Relaxed structures from a DFT study of a regular In-O bond near the interface of amorphous SiO2 on amorphous InGaZnO4

They can include metastable forms and reference structures, such as a clean host or a free molecule. Learned potentials proposed many of the starting structures, and made any amorphous part.

A reaction's end (Ga20H2In20O150Si35Zn20), relaxed in r2SCAN:
247
Lattice="11 0 0 0 11 0 0 0 26.3236" pbc="T T T"
Si 9.33 10.085 0.102
O 4.766 10.302 0.053
O 7.638 9.976 0.169
O 9.776 0.559 0.428
O 6.738 1.899 0.409
O 1.558 7.484 0.516
Zn 8.854 2.156 0.616
O 4.654 3.757 0.574
Zn 0.462 5.79 0.591
Ga 6.295 0.163 0.727
O 2.175 2.52 0.73
O 2.116 10.443 0.811
In 5.416 5.806 0.932
O 9.556 6.032 0.991
O 6.661 7.474 1.15
O 10.012 9.046 1.175
In 8.651 7.576 1.913
Ga 0.93 8.723 1.908
Zn 3.003 3.893 1.988
In 1.911 1.016 2.198
O 9.052 3.239 2.192
O 1.073 4.747 2.202
O 6.069 10.792 2.487
O 4.309 5.412 2.677
Zn 4.633 9.387 2.697
O 2.716 8.464 2.833
Ga 10.7 3.622 2.864
O 10.962 7.483 3.084
O 0.745 10.252 3.145
O 6.01 2.846 3.154
O 0.455 2.019 3.315
O 3.523 10.941 3.32
O 3.147 2.55 3.455
Zn 7.869 2.487 3.486
Zn 3.676 7 3.742
O 8.176 8.56 3.68
Ga 5.565 4.513 3.778
O 7.024 5.635 3.898
Zn 0.805 5.923 3.931
Zn 7.412 10.298 3.863
In 5.041 1.219 4.012
O 8.576 0.825 4.239
O 5.148 8.225 4.236
Ga 2.263 9.855 4.154
O 10.376 4.531 4.5
In 10.665 0.614 4.658
In 9.981 8.207 4.793
O 2.443 6.14 4.946
Zn 6.848 7.411 4.862
Ga 2.571 2.227 5.19
O 6.163 10.893 5.267
O 1.775 0.57 5.405
O 4.79 4.58 5.446
In 8.405 4.928 5.364
O 7.312 3.136 5.553
O 2.679 9.027 5.706
O 8.633 6.938 5.819
O 10.584 9.859 5.79
O 4.273 1.908 5.933
Zn 5.034 9.337 5.951
O 0.244 7.011 6.069
O 10.155 1.859 6.313
O 1.879 3.585 6.281
Zn 10.888 3.659 6.32
Ga 3.187 4.983 6.29
In 7.961 1.232 6.359
Ga 1.95 7.53 6.507
Ga 5.653 3.491 6.728
O 6.212 7.942 6.887
O 9.465 4.757 7.274
In 2.008 10.497 7.271
O 3.2 6.455 7.412
Ga 10.025 6.606 7.443
O 8.149 10.492 7.486
O 6.164 1.818 7.592
O 6.592 4.899 7.642
O 4.243 10.154 7.568
Ga 4.52 0.975 7.687
Zn 10.027 9.838 7.672
O 4.019 3.941 7.915
Ga 7.509 8.795 7.891
Zn 5.402 6.577 8.128
O 2.757 1.295 8.234
O 9.222 8.098 8.203
O 1.587 8.603 8.166
Zn 10.415 1.671 8.348
O 8.534 2.207 8.42
Ga 2.429 3.075 8.495
O 0.338 10.98 8.493
Ga 7.976 4.019 8.593
O 0.452 6.087 8.661
O 0.589 3.248 8.812
Ga 6.889 1.411 9.363
In 2.291 7.003 9.4
O 4.381 7.621 9.497
O 6.838 9.063 9.593
O 5.063 0.714 9.662
Ga 10.771 4.709 9.651
In 4.782 9.61 9.73
O 6.703 3.225 9.915
Zn 4.942 4.129 9.903
O 8.925 4.971 9.899
Zn 0.933 9.682 10.051
H 10.553 7.429 10.159
O 3.212 3.1 10.279
O 6.057 5.798 10.472
H 9.932 7.408 10.578
O 3.294 5.671 10.677
O 2.878 10.154 10.723
O 7.658 0.624 10.84
In 3.172 1.162 10.948
O 10.262 10.296 10.855
In 8.289 9.557 11.009
Ga 7.758 5.754 11.204
O 1.486 8.053 11.167
O 0.479 4.995 11.345
Ga 4.705 6.726 11.331
O 9.72 2.504 11.39
Zn 2.312 4.259 11.55
O 8.424 7.364 11.687
Ga 10.546 0.889 11.781
In 7.69 2.553 11.817
O 1.256 1.596 11.904
O 4.795 8.497 12.055
O 5.659 2.495 12.339
In 0.371 6.872 12.491
Zn 10.403 3.881 12.575
O 7.657 4.546 12.597
In 2.757 9.013 12.731
O 7.599 9.525 12.998
O 3.556 1.104 13.052
O 4.585 5.682 13.102
O 9.93 0.097 13.397
Si 5.058 1.535 13.54
O 2.425 4.182 13.484
O 2.259 6.891 13.492
O 10.196 5.556 13.643
Zn 8.467 7.83 13.583
O 10.371 8.398 13.565
Ga 5.771 9.193 13.567
O 5.882 0.143 13.669
O 1.353 10.151 13.753
Zn 7.879 0.217 13.877
In 1.845 2.04 13.949
In 5.987 4.195 13.906
Si 3.153 5.598 13.935
O 8.185 2.105 14.051
O 10.824 2.738 14.098
Si 10.805 9.883 14.081
O 6.581 7.724 14.46
O 4.075 9.218 14.522
O 5.066 2.538 14.781
Si 9.464 2.557 14.969
Si 9.748 5.467 15.202
O 8.643 6.66 15.436
O 9.095 4.033 15.547
O 3.452 5.622 15.522
O 6.388 5.25 15.565
O 10.315 9.974 15.649
Si 6.981 6.704 15.659
O 2.102 1.993 15.93
O 0.042 5.694 16.127
Si 4.049 9.676 16.093
O 9.765 1.53 16.18
O 5.378 10.575 16.291
O 7.893 10.787 16.433
O 2.735 10.497 16.516
Si 9.511 10.99 16.613
Si 3.59 5.098 17.048
Si 2.463 0.998 17.114
O 4.405 3.73 17.097
O 6.647 7.354 17.098
O 4.223 8.436 17.101
Si 6.513 0.175 17.244
O 6.314 1.771 17.405
O 2.081 4.92 17.638
Si 0.575 5.503 17.632
Si 5.247 7.48 17.905
O 3.78 1.402 17.993
Si 4.962 2.505 17.954
O 4.427 6.1 18.017
O 9.931 10.748 18.144
O 1.258 0.949 18.194
O 0.572 6.992 18.279
O 10.575 4.545 18.482
O 6.488 10.511 18.723
Si 10.913 0.705 19.02
O 10.064 2.062 19.272
O 5.721 8.071 19.349
O 5.356 3.052 19.437
O 2.603 8.112 19.599
Si 1.161 7.378 19.718
Si 10.334 3.571 19.752
Si 5.869 9.602 19.904
O 4.343 9.975 20.328
O 0.269 0.022 20.431
O 3.122 3.987 20.43
O 0.166 8.387 20.497
O 1.357 6.023 20.566
O 0.652 3.512 20.676
Si 4.703 3.835 20.673
O 9.111 4.106 20.696
O 5.258 5.351 20.861
Si 3.333 8.833 20.861
Si 1.779 4.564 21.089
Si 0.604 9.725 21.317
O 6.727 9.774 21.255
O 4.052 7.664 21.744
O 2.176 9.589 21.702
O 4.958 3.009 22.04
Si 5.017 6.405 22.065
Si 8.826 3.959 22.283
O 6.487 6.954 22.411
O 7.541 3.026 22.539
O 1.932 4.705 22.686
O 10.82 9.827 22.704
O 8.903 8.037 22.849
Si 6.749 10.359 22.785
O 6.069 0.826 22.876
Si 6.108 2.425 23.005
O 10.162 3.417 23.011
O 8.544 5.405 23.025
O 8.328 10.602 23.11
Si 7.855 6.879 23.223
O 4.381 5.567 23.328
Si 9.436 9.475 23.413
O 6.082 9.354 23.837
Si 2.93 5.061 23.892
O 5.78 2.882 24.527
Si 10.579 3.436 24.583
O 2.369 6.352 24.715
O 0.752 2.353 24.824
O 2.982 3.704 24.791
O 7.576 6.92 24.831
O 9.715 9.423 24.995
O 3.006 0.929 25.129
O 2.842 9.089 25.078
O 10.915 4.929 25.174
O 9.146 3.167 25.337
Si 2.261 2.376 25.435
In 8.714 5.267 25.633
In 6.192 8.456 25.644
Si 2.76 7.576 25.707
Si 3.164 10.479 25.897
Si 5.958 3.215 26.099
O 4.313 7.28 26.189
O 6.889 4.553 26.319

A reaction's end (Ga20H2In20O150Si35Zn20), relaxed in r2SCAN:
247
Lattice="11 0 0 0 11 0 0 0 26.3236" pbc="T T T"
O 4.781 10.296 0.027
Si 9.333 10.079 0.109
O 7.641 9.968 0.181
O 9.786 0.551 0.437
O 6.744 1.889 0.411
O 1.557 7.482 0.507
Zn 8.858 2.146 0.597
O 4.662 3.743 0.573
Zn 0.458 5.788 0.585
Ga 6.295 0.153 0.733
O 2.179 2.505 0.723
O 2.14 10.438 0.803
In 5.413 5.793 0.932
O 9.55 6.027 0.976
O 6.639 7.472 1.146
O 10.013 9.035 1.176
In 8.631 7.572 1.876
Ga 0.929 8.704 1.905
Zn 2.991 3.879 1.98
In 1.911 0.998 2.191
O 9.042 3.24 2.171
O 1.064 4.73 2.187
O 6.05 10.771 2.49
O 4.286 5.394 2.667
Zn 4.621 9.364 2.712
Ga 10.695 3.604 2.844
O 2.722 8.448 2.834
O 10.972 7.456 3.068
O 0.745 10.236 3.123
O 5.985 2.815 3.155
O 0.435 1.996 3.289
O 3.514 10.921 3.336
O 3.126 2.534 3.449
Zn 7.844 2.462 3.427
O 8.156 8.55 3.643
Zn 3.667 6.979 3.749
Ga 5.529 4.483 3.775
O 6.994 5.594 3.853
Zn 0.806 5.897 3.918
Zn 7.404 10.283 3.864
In 5.032 1.189 4.025
O 8.546 0.831 4.22
Ga 2.243 9.838 4.156
O 5.143 8.201 4.261
O 10.38 4.495 4.49
In 10.634 0.61 4.636
Zn 6.838 7.374 4.832
In 9.952 8.165 4.754
O 2.431 6.121 4.94
Ga 2.552 2.203 5.181
In 8.403 4.888 5.299
O 6.17 10.872 5.288
O 1.736 0.553 5.396
O 4.76 4.567 5.446
O 7.267 3.14 5.572
O 8.59 6.891 5.742
O 2.658 9.006 5.709
O 10.541 9.837 5.719
O 4.247 1.871 5.92
O 0.208 6.989 6.048
Zn 5.027 9.298 5.976
O 10.1 1.837 6.311
O 1.859 3.553 6.284
Zn 10.865 3.627 6.333
Ga 3.158 4.974 6.3
In 7.917 1.24 6.353
Ga 1.901 7.52 6.516
Ga 5.638 3.517 6.741
O 6.209 7.942 6.946
O 9.428 4.743 7.247
In 2.004 10.48 7.262
O 3.043 6.398 7.449
Ga 10.004 6.564 7.416
O 8.157 10.536 7.516
O 6.128 1.84 7.611
Zn 10.028 9.831 7.586
O 4.252 10.144 7.583
Ga 4.501 0.968 7.672
O 6.573 4.919 7.673
O 3.992 3.903 7.9
Ga 7.487 8.858 7.888
O 9.179 8.091 8.061
O 2.736 1.263 8.211
O 1.567 8.607 8.168
Zn 10.35 1.645 8.357
Zn 5.642 6.611 8.356
O 8.487 2.239 8.457
Ga 2.383 3.034 8.458
O 0.303 10.969 8.453
Ga 7.959 4.048 8.599
O 0.371 6.123 8.711
O 0.545 3.237 8.77
Ga 6.823 1.498 9.399
In 2.278 6.979 9.403
O 4.359 7.646 9.501
H 10.094 8.114 9.622
O 6.885 9.091 9.633
O 5.04 0.722 9.69
Ga 10.771 4.687 9.662
Zn 4.842 4.136 9.838
In 4.777 9.623 9.761
O 6.624 3.317 9.936
O 8.936 4.944 9.91
Zn 0.938 9.708 10.024
O 3.135 3.058 10.248
H 10.43 8.187 10.285
O 6.259 6.086 10.444
O 3.462 5.583 10.59
O 2.846 10.154 10.744
O 7.645 0.739 10.86
In 8.363 9.738 10.948
O 10.322 10.447 10.885
In 3.164 1.156 10.993
O 1.444 8.023 11.135
Ga 7.906 5.833 11.242
O 0.527 5.008 11.325
Ga 4.767 6.749 11.325
O 9.753 2.57 11.447
Zn 2.351 4.28 11.535
In 7.716 2.664 11.837
O 8.938 7.246 11.763
Ga 10.59 0.976 11.883
O 1.29 1.676 11.983
O 4.774 8.527 12.045
O 5.684 2.514 12.363
In 0.161 6.923 12.393
Zn 10.557 3.879 12.633
O 7.598 4.634 12.612
In 2.708 8.958 12.746
O 7.597 9.508 12.868
O 3.598 1.1 13.08
O 4.564 5.745 13.089
O 9.928 0.099 13.448
O 2.185 6.89 13.439
O 2.453 4.191 13.469
Ga 5.766 9.214 13.538
Si 5.099 1.542 13.556
Zn 8.512 7.902 13.579
O 5.934 0.148 13.682
O 10.259 5.514 13.683
O 10.413 8.429 13.697
Zn 7.912 0.219 13.818
O 1.376 10.202 13.759
In 5.942 4.234 13.911
Si 3.117 5.643 13.915
In 1.911 2.068 14.01
O 8.207 2.122 14.044
O 10.853 2.706 14.155
Si 10.845 9.921 14.155
O 6.638 7.773 14.42
O 4.082 9.223 14.518
O 5.081 2.546 14.798
Si 9.466 2.57 14.996
Si 9.763 5.473 15.219
O 8.654 6.666 15.429
O 3.432 5.644 15.503
O 9.095 4.046 15.567
O 6.358 5.31 15.55
Si 6.998 6.744 15.637
O 10.39 10.046 15.725
O 2.11 2.043 15.99
Si 4.056 9.698 16.086
O 9.729 1.568 16.235
O 0.042 5.715 16.159
O 5.389 10.591 16.284
O 2.748 10.535 16.504
O 7.907 10.778 16.453
Si 9.515 0.024 16.663
Si 3.598 5.119 17.031
Si 2.475 1.016 17.148
O 4.408 3.746 17.087
O 6.65 7.417 17.061
O 4.213 8.465 17.106
Si 6.522 0.187 17.243
O 6.323 1.785 17.396
O 2.098 4.948 17.645
Si 0.59 5.527 17.652
Si 4.976 2.526 17.948
Si 5.256 7.509 17.887
O 3.797 1.419 18.018
O 4.452 6.12 17.986
O 1.27 0.936 18.225
O 9.918 10.774 18.198
O 0.589 7.014 18.301
O 10.593 4.567 18.503
O 6.487 10.532 18.725
Si 10.922 0.72 19.058
O 10.08 2.083 19.296
O 5.732 8.084 19.335
O 5.38 3.082 19.426
O 2.625 8.129 19.617
Si 1.183 7.395 19.738
Si 10.347 3.593 19.769
Si 5.885 9.611 19.903
O 4.366 9.985 20.348
O 3.134 3.988 20.421
O 0.28 0.043 20.472
O 0.191 8.405 20.519
O 1.385 6.038 20.581
O 0.663 3.53 20.692
Si 4.716 3.846 20.668
O 9.12 4.131 20.706
O 5.258 5.365 20.863
Si 3.354 8.847 20.881
Si 1.8 4.573 21.091
O 6.757 9.769 21.247
Si 0.627 9.739 21.344
O 2.2 9.607 21.722
O 4.07 7.676 21.763
O 4.973 3.014 22.03
Si 5.03 6.411 22.075
Si 8.835 3.966 22.29
O 6.505 6.951 22.41
O 7.551 3.032 22.541
O 1.958 4.7 22.687
O 10.845 9.825 22.734
Si 6.769 10.358 22.775
O 6.086 0.824 22.856
O 8.919 8.037 22.852
Si 6.119 2.422 22.997
O 10.174 3.417 23.006
O 8.555 5.405 23.052
O 8.347 10.605 23.105
Si 7.867 6.885 23.233
O 4.4 5.57 23.34
Si 9.45 9.475 23.419
O 6.103 9.353 23.827
Si 2.947 5.059 23.896
O 5.786 2.864 24.523
Si 10.591 3.429 24.577
O 2.372 6.348 24.71
O 0.765 2.346 24.814
O 2.994 3.701 24.795
O 7.581 6.93 24.838
O 9.713 9.417 25.002
O 3.018 0.925 25.115
O 2.85 9.083 25.066
O 10.923 4.92 25.171
O 9.155 3.155 25.325
Si 2.272 2.369 25.428
In 8.715 5.255 25.616
In 6.181 8.456 25.638
Si 2.761 7.572 25.701
Si 3.177 10.475 25.882
Si 5.963 3.204 26.094
O 4.311 7.272 26.186
O 6.89 4.546 26.306

A reaction's end (Ga20H2In20O150Si35Zn20), relaxed in r2SCAN:
247
Lattice="11 0 0 0 11 0 0 0 26.3236" pbc="T T T"
Si 9.331 10.085 0.107
O 4.764 10.305 0.057
O 7.638 9.979 0.17
O 9.778 0.559 0.433
O 6.739 1.903 0.404
O 1.558 7.486 0.515
Zn 8.856 2.158 0.62
O 4.654 3.761 0.567
Zn 0.464 5.79 0.594
Ga 6.296 0.168 0.722
O 2.17 2.526 0.723
O 2.11 10.45 0.804
In 5.418 5.811 0.924
O 9.559 6.034 0.997
O 6.666 7.476 1.153
O 10.011 9.045 1.179
In 8.655 7.575 1.927
Ga 0.927 8.725 1.909
Zn 3.008 3.897 1.978
In 1.905 1.021 2.191
O 9.057 3.239 2.196
O 1.075 4.749 2.206
O 6.076 10.8 2.484
O 4.316 5.421 2.671
Zn 4.636 9.395 2.683
O 2.716 8.47 2.822
Ga 10.702 3.625 2.874
O 10.961 7.487 3.096
O 0.745 10.258 3.14
O 6.023 2.863 3.151
O 0.465 2.027 3.33
O 3.527 10.947 3.302
O 3.154 2.553 3.437
Zn 7.88 2.499 3.504
Zn 3.68 7.011 3.733
O 8.189 8.568 3.692
Ga 5.58 4.532 3.77
O 7.039 5.654 3.902
Zn 0.805 5.922 3.931
Zn 7.415 10.304 3.864
In 5.043 1.231 3.99
Ga 2.269 9.864 4.144
O 8.586 0.824 4.243
O 5.154 8.236 4.222
O 10.374 4.537 4.51
In 10.671 0.61 4.665
In 9.99 8.204 4.815
O 2.443 6.158 4.94
Zn 6.85 7.428 4.866
Ga 2.571 2.236 5.171
O 6.161 10.909 5.259
O 1.787 0.574 5.388
O 4.796 4.606 5.435
In 8.413 4.957 5.377
O 7.333 3.148 5.548
O 2.698 9.029 5.689
O 10.646 9.847 5.804
O 4.282 1.934 5.905
O 8.624 6.97 5.858
Zn 5.03 9.351 5.935
O 0.24 6.994 6.098
O 10.159 1.853 6.322
O 1.877 3.598 6.251
Zn 10.886 3.659 6.341
Ga 3.185 4.987 6.277
In 7.963 1.228 6.36
Ga 1.956 7.536 6.491
Ga 5.66 3.5 6.699
O 6.203 7.952 6.884
O 9.459 4.769 7.287
In 1.994 10.499 7.253
O 3.205 6.455 7.406
O 8.186 10.451 7.421
Ga 10.039 6.616 7.499
O 6.16 1.835 7.575
O 6.59 4.899 7.633
O 4.241 10.172 7.55
Ga 4.508 0.996 7.656
Zn 10.052 9.807 7.68
O 4.009 3.94 7.898
Ga 7.52 8.782 7.882
Zn 5.357 6.595 8.097
O 1.583 8.603 8.13
O 2.741 1.307 8.17
O 9.225 8.089 8.289
Zn 10.409 1.657 8.354
O 8.522 2.201 8.418
Ga 2.414 3.071 8.485
O 0.341 10.971 8.515
Ga 7.993 4.022 8.564
O 0.427 6.104 8.727
O 0.572 3.258 8.77
Ga 6.846 1.476 9.36
In 2.271 7.023 9.394
O 4.368 7.644 9.487
O 5.05 0.75 9.634
O 6.828 9.112 9.569
Ga 10.785 4.698 9.7
In 4.76 9.637 9.691
Zn 4.919 4.148 9.832
O 6.706 3.271 9.935
O 8.919 4.945 9.916
Zn 0.942 9.694 10.071
O 3.223 3.087 10.256
O 5.995 5.798 10.43
O 3.276 5.672 10.656
O 2.908 10.203 10.716
O 7.608 0.674 10.826
H 10.318 7.125 10.939
O 10.254 10.312 10.872
In 3.216 1.183 10.991
In 8.257 9.686 10.954
O 1.588 8.112 11.143
Ga 7.652 5.6 11.161
Ga 4.665 6.742 11.31
H 9.234 7.226 11.3
O 9.707 2.477 11.439
O 0.551 4.843 11.36
Zn 2.376 4.23 11.569
O 8.239 7.305 11.627
Ga 10.567 0.885 11.833
O 1.276 1.582 11.943
In 7.68 2.526 11.873
O 4.795 8.492 12.057
O 5.633 2.446 12.352
In 0.373 6.857 12.392
Zn 10.45 3.846 12.609
O 7.587 4.521 12.627
In 2.762 9.021 12.735
O 7.609 9.51 12.941
O 3.563 1.046 13.102
O 4.565 5.688 13.098
O 9.928 0.07 13.431
O 2.463 4.146 13.507
O 2.221 6.865 13.473
Si 5.066 1.492 13.571
O 10.18 5.535 13.628
Zn 8.484 7.848 13.591
O 10.358 8.375 13.59
Ga 5.775 9.171 13.554
O 5.91 0.11 13.698
O 1.347 10.126 13.777
Zn 7.9 0.17 13.928
In 5.919 4.184 13.928
Si 3.133 5.596 13.938
In 1.857 2.02 13.983
O 8.187 2.073 14.076
O 10.832 2.701 14.132
Si 10.802 9.85 14.111
O 6.622 7.721 14.442
O 4.084 9.194 14.529
O 5.077 2.499 14.809
Si 9.464 2.538 14.993
Si 9.755 5.448 15.188
O 8.65 6.638 15.445
O 3.448 5.63 15.524
O 9.096 4.019 15.555
O 6.372 5.254 15.563
Si 6.994 6.695 15.656
O 10.321 9.957 15.682
O 2.097 1.99 15.964
O 0.052 5.674 16.115
Si 4.05 9.663 16.097
O 9.761 1.517 16.211
O 5.376 10.566 16.299
O 7.891 10.775 16.428
O 2.738 10.49 16.517
Si 9.511 10.976 16.636
Si 3.592 5.096 17.048
Si 2.463 0.982 17.135
O 4.397 3.721 17.091
O 6.649 7.363 17.082
O 4.22 8.428 17.111
Si 6.512 0.168 17.247
O 6.312 1.764 17.408
O 2.086 4.926 17.644
Si 0.575 5.5 17.624
Si 5.255 7.473 17.904
O 3.782 1.393 18.009
Si 4.959 2.5 17.954
O 4.444 6.088 18.015
O 1.258 0.912 18.213
O 9.915 10.738 18.171
O 0.564 6.991 18.27
O 10.578 4.542 18.478
O 6.499 10.503 18.725
Si 10.907 0.697 19.038
O 10.068 2.062 19.273
O 5.734 8.062 19.346
O 5.356 3.057 19.432
O 2.6 8.105 19.59
Si 1.155 7.377 19.709
Si 10.339 3.571 19.751
Si 5.876 9.593 19.904
O 4.346 9.964 20.316
O 3.127 4.002 20.43
O 0.255 0.026 20.457
O 0.165 8.392 20.489
O 1.346 6.024 20.561
O 0.658 3.511 20.674
Si 4.707 3.837 20.672
O 9.117 4.108 20.694
O 5.274 5.349 20.863
Si 3.333 8.826 20.851
Si 1.779 4.57 21.086
Si 0.605 9.72 21.323
O 6.728 9.77 21.257
O 4.051 7.657 21.734
O 2.18 9.586 21.693
O 4.959 3.005 22.034
Si 5.021 6.404 22.063
Si 8.827 3.961 22.28
O 6.485 6.96 22.416
O 7.543 3.026 22.532
O 1.929 4.715 22.683
O 10.832 9.808 22.718
Si 6.756 10.359 22.785
O 6.077 0.826 22.876
O 8.904 8.034 22.852
Si 6.111 2.425 23.001
O 10.162 3.42 23.011
O 8.541 5.405 23.023
O 8.337 10.6 23.103
Si 7.855 6.878 23.226
O 4.382 5.566 23.325
Si 9.441 9.47 23.416
O 6.091 9.358 23.841
Si 2.93 5.064 23.889
O 5.782 2.887 24.522
Si 10.579 3.436 24.582
O 2.373 6.354 24.715
O 0.752 2.352 24.818
O 2.981 3.704 24.784
O 7.578 6.918 24.834
O 9.712 9.421 25
O 3.009 0.932 25.125
O 2.843 9.091 25.076
O 10.916 4.929 25.175
O 9.147 3.167 25.339
Si 2.261 2.377 25.429
In 8.718 5.269 25.639
In 6.199 8.458 25.647
Si 2.76 7.579 25.707
Si 3.164 10.483 25.895
Si 5.958 3.218 26.094
O 4.315 7.287 26.189
O 6.89 4.556 26.317

A reaction's end (Ga20H2In20O150Si35Zn20), relaxed in HSE06:
247
Lattice="11 0 0 0 11 0 0 0 26.3236" pbc="T T T"
Si 9.325 10.074 0.086
O 7.636 9.963 0.179
O 9.776 0.546 0.387
O 6.734 1.892 0.413
O 1.56 7.497 0.512
Zn 8.859 2.143 0.558
O 4.664 3.751 0.561
Zn 0.438 5.808 0.583
Ga 6.284 0.151 0.716
O 2.18 2.501 0.714
O 2.184 10.462 0.805
In 5.396 5.791 0.918
O 9.53 6.05 0.971
O 6.641 7.453 1.101
O 10.007 9.043 1.161
In 8.612 7.604 1.836
Ga 0.929 8.701 1.92
Zn 2.979 3.873 1.977
O 9.047 3.22 2.148
In 1.913 0.999 2.188
O 1.042 4.726 2.18
O 6.026 10.765 2.47
O 4.29 5.393 2.66
Zn 4.595 9.375 2.738
Ga 10.686 3.594 2.838
O 2.712 8.456 2.849
O 10.975 7.463 3.072
O 0.748 10.246 3.098
O 5.965 2.804 3.183
O 0.423 1.984 3.277
O 3.101 2.526 3.442
Zn 7.83 2.467 3.394
O 3.497 10.926 3.365
O 8.15 8.557 3.605
Ga 5.508 4.474 3.783
Zn 3.648 6.976 3.754
Zn 7.397 10.297 3.842
O 6.978 5.565 3.854
Zn 0.792 5.888 3.909
In 5.019 1.18 4.031
O 8.529 0.849 4.216
Ga 2.215 9.848 4.168
O 5.13 8.195 4.27
O 10.354 4.489 4.479
In 10.613 0.617 4.623
In 9.926 8.146 4.737
Zn 6.831 7.366 4.774
O 2.411 6.119 4.944
Ga 2.53 2.187 5.172
In 8.395 4.899 5.298
O 6.161 10.873 5.271
O 1.703 0.545 5.396
O 4.735 4.56 5.452
O 7.258 3.165 5.594
O 8.556 6.9 5.705
O 2.614 9.005 5.716
O 10.51 9.831 5.657
O 4.219 1.852 5.901
Zn 5.046 9.297 5.985
O 0.181 6.998 6.058
In 7.903 1.263 6.344
O 10.079 1.839 6.3
O 1.839 3.545 6.258
Zn 10.846 3.627 6.324
Ga 3.129 4.963 6.301
Ga 1.875 7.517 6.523
Ga 5.634 3.541 6.748
O 6.209 7.964 6.984
O 9.413 4.767 7.24
In 1.988 10.475 7.262
Ga 10.008 6.57 7.44
O 2.978 6.373 7.459
Zn 10.022 9.834 7.525
O 8.163 10.549 7.469
Ga 4.474 0.979 7.646
O 6.096 1.854 7.601
O 4.237 10.155 7.573
O 6.554 4.924 7.697
O 3.96 3.883 7.894
Ga 7.494 8.89 7.885
O 9.173 8.1 8.039
O 2.712 1.257 8.177
O 1.569 8.61 8.18
Zn 10.327 1.641 8.346
O 8.456 2.25 8.445
Zn 5.697 6.644 8.405
O 0.28 10.956 8.433
Ga 2.36 3.013 8.463
Ga 7.949 4.053 8.597
O 0.349 6.142 8.747
O 0.527 3.243 8.756
Ga 6.77 1.54 9.392
In 2.28 6.984 9.411
O 4.35 7.66 9.516
H 10.066 8.171 9.623
O 6.881 9.161 9.62
O 5.009 0.731 9.68
Ga 10.772 4.685 9.674
In 4.752 9.638 9.723
Zn 4.8 4.109 9.813
O 6.596 3.344 9.938
O 8.938 4.91 9.916
Zn 0.91 9.693 10.028
O 3.102 3.028 10.251
H 10.312 8.232 10.327
O 6.309 6.171 10.452
O 3.496 5.573 10.577
O 7.617 0.795 10.834
O 2.846 10.155 10.751
In 8.334 9.843 10.924
O 10.306 10.483 10.891
In 3.166 1.144 11.034
O 1.432 8.006 11.141
Ga 7.928 5.817 11.249
O 0.539 4.987 11.33
Ga 4.786 6.752 11.325
O 9.761 2.547 11.489
Zn 2.368 4.29 11.535
In 7.729 2.666 11.844
O 9.006 7.166 11.798
Ga 10.611 0.969 11.94
O 1.31 1.653 12.035
O 4.761 8.509 12.072
O 5.711 2.501 12.373
In 0.163 6.899 12.407
O 7.588 4.619 12.606
Zn 10.581 3.86 12.654
In 2.712 8.928 12.749
O 7.598 9.51 12.825
O 3.624 1.12 13.102
O 4.579 5.73 13.088
O 2.205 6.872 13.433
O 9.947 0.062 13.478
O 2.48 4.185 13.471
Zn 8.527 7.912 13.55
Ga 5.775 9.207 13.538
Si 5.132 1.54 13.568
O 5.954 0.14 13.698
O 10.299 5.484 13.711
O 10.425 8.403 13.721
O 1.391 10.148 13.773
Zn 7.93 0.198 13.857
In 5.956 4.235 13.916
Si 3.139 5.634 13.918
In 1.946 2.092 14.037
O 8.244 2.103 14.052
O 10.88 2.681 14.175
Si 10.864 9.886 14.182
O 6.694 7.803 14.438
O 4.107 9.222 14.53
O 5.126 2.549 14.802
Si 9.492 2.549 15.01
Si 9.787 5.452 15.237
O 8.681 6.641 15.44
O 6.37 5.333 15.53
O 3.446 5.632 15.504
O 9.123 4.024 15.583
Si 7.037 6.749 15.64
O 10.405 10.021 15.749
O 2.131 2.013 16.007
Si 4.085 9.692 16.095
O 9.754 1.546 16.246
O 0.06 5.703 16.177
O 5.409 10.594 16.299
O 2.778 10.517 16.526
O 7.924 10.781 16.469
Si 9.534 0.008 16.679
Si 3.619 5.12 17.034
O 4.415 3.741 17.095
O 6.688 7.406 17.069
O 4.254 8.456 17.105
Si 2.496 0.994 17.166
Si 6.538 0.189 17.258
O 6.332 1.784 17.417
O 2.123 4.968 17.654
Si 0.608 5.525 17.667
Si 5.293 7.501 17.885
O 3.81 1.414 18.033
Si 4.982 2.524 17.961
O 4.486 6.116 17.977
O 1.293 0.904 18.24
O 9.935 10.761 18.213
O 0.587 7.011 18.314
O 10.622 4.555 18.512
O 6.503 10.53 18.734
Si 10.943 0.703 19.069
O 10.113 2.071 19.296
O 5.759 8.081 19.332
O 5.376 3.083 19.435
O 2.623 8.128 19.618
Si 1.188 7.391 19.746
Si 10.362 3.58 19.77
Si 5.898 9.605 19.902
O 4.377 9.971 20.34
O 0.291 0.032 20.485
O 3.134 3.973 20.455
O 0.201 8.396 20.535
O 1.398 6.032 20.578
O 0.665 3.53 20.708
Si 4.716 3.836 20.682
O 9.12 4.106 20.688
O 5.254 5.355 20.872
Si 3.361 8.842 20.876
Si 1.8 4.572 21.105
O 6.764 9.773 21.244
Si 0.641 9.729 21.354
O 2.215 9.604 21.722
O 4.072 7.671 21.753
O 4.987 3.001 22.035
Si 5.025 6.407 22.073
Si 8.836 3.963 22.272
O 6.496 6.947 22.409
O 7.56 3.025 22.536
O 1.943 4.722 22.698
O 10.862 9.807 22.744
O 8.918 8.033 22.827
Si 6.79 10.358 22.768
O 6.106 0.82 22.867
Si 6.134 2.416 22.999
O 10.173 3.427 22.997
O 8.553 5.407 23.003
O 8.369 10.601 23.082
Si 7.87 6.878 23.207
O 4.386 5.577 23.338
Si 9.455 9.461 23.404
O 6.136 9.35 23.82
Si 2.938 5.072 23.901
O 5.802 2.863 24.521
Si 10.582 3.457 24.566
O 2.372 6.357 24.724
O 0.752 2.376 24.818
O 2.985 3.711 24.793
O 7.594 6.917 24.812
O 9.69 9.392 24.989
O 2.997 0.936 25.09
O 2.842 9.094 25.064
O 10.899 4.946 25.162
O 9.148 3.186 25.31
Si 2.262 2.378 25.42
In 8.704 5.267 25.622
In 6.188 8.45 25.616
Si 2.759 7.589 25.704
Si 3.183 10.493 25.862
Si 5.965 3.208 26.09
O 4.308 7.284 26.185
O 6.883 4.551 26.305
O 4.792 10.317 26.293
